Relaxed surfaces of Al2HgSiSe4S2 (P-4)

Miller indices refer to the conventional cell with roughly a = 5.4 Å, c = 17.4 Å. A slab's termination, or an adsorbate's site, needn't be the most stable one. Unless it was free, the lattice is the bulk crystal's, which may come from another functional.

A (001) slab (4 Al, 2 Hg, 4 S, 8 Se and 2 Si atoms), relaxed in r2SCAN+rVV10:
20
Lattice="5.2517 0 0 0 5.2517 0 0 0 28.9086" pbc="T T F"
S 3.997 1.209 7.059
S 1.255 4.043 7.059
Al 2.626 2.626 8.25
Si 0 0 8.276
Se 1.115 1.425 9.755
Se 4.136 3.827 9.755
Hg 2.626 0 11.358
Se 4.096 1.473 12.975
Se 1.156 3.779 12.975
Al 0 0 14.454
Al 2.626 2.626 14.454
Se 1.473 1.156 15.934
Se 3.779 4.096 15.934
Hg 0 2.626 17.55
Se 3.827 1.115 19.154
Se 1.425 4.136 19.154
Si 0 0 20.633
Al 2.626 2.626 20.659
S 1.209 1.255 21.849
S 4.043 3.997 21.849

A (001) slab (8 Al, 4 Hg, 8 S, 16 Se and 4 Si atoms), relaxed in r2SCAN+rVV10 with the first 22 atoms held:
40
Lattice="5.2517 0 0 0 5.2517 0 0 0 46.4895" pbc="T T F"
Al 0 0 14.454
Al 2.626 2.626 14.454
Se 1.474 1.155 15.934
Se 3.777 4.097 15.934
Hg 0 2.626 17.548
Se 3.828 1.11 19.146
Se 1.424 4.141 19.146
Si 0 0 20.631
Al 2.626 2.626 20.642
S 1.213 1.262 21.839
S 4.038 3.989 21.839
S 3.989 1.213 24.651
S 1.262 4.038 24.651
Al 2.626 2.626 25.847
Si 0 0 25.859
Se 1.11 1.424 27.343
Se 4.141 3.828 27.343
Hg 2.626 0 28.941
Se 4.097 1.474 30.556
Se 1.155 3.777 30.556
Al 0 0 32.035
Al 2.626 2.626 32.035
S 3.997 1.209 7.059
S 1.255 4.043 7.059
Al 2.626 2.626 8.25
Si 0 0 8.276
Se 1.115 1.425 9.755
Se 4.136 3.827 9.755
Hg 2.626 0 11.358
Se 4.096 1.473 12.975
Se 1.156 3.779 12.975
Se 1.473 1.156 33.515
Se 3.779 4.096 33.515
Hg 0 2.626 35.131
Se 3.827 1.115 36.735
Se 1.425 4.136 36.735
Si 0 0 38.214
Al 2.626 2.626 38.24
S 1.209 1.255 39.43
S 4.043 3.997 39.43
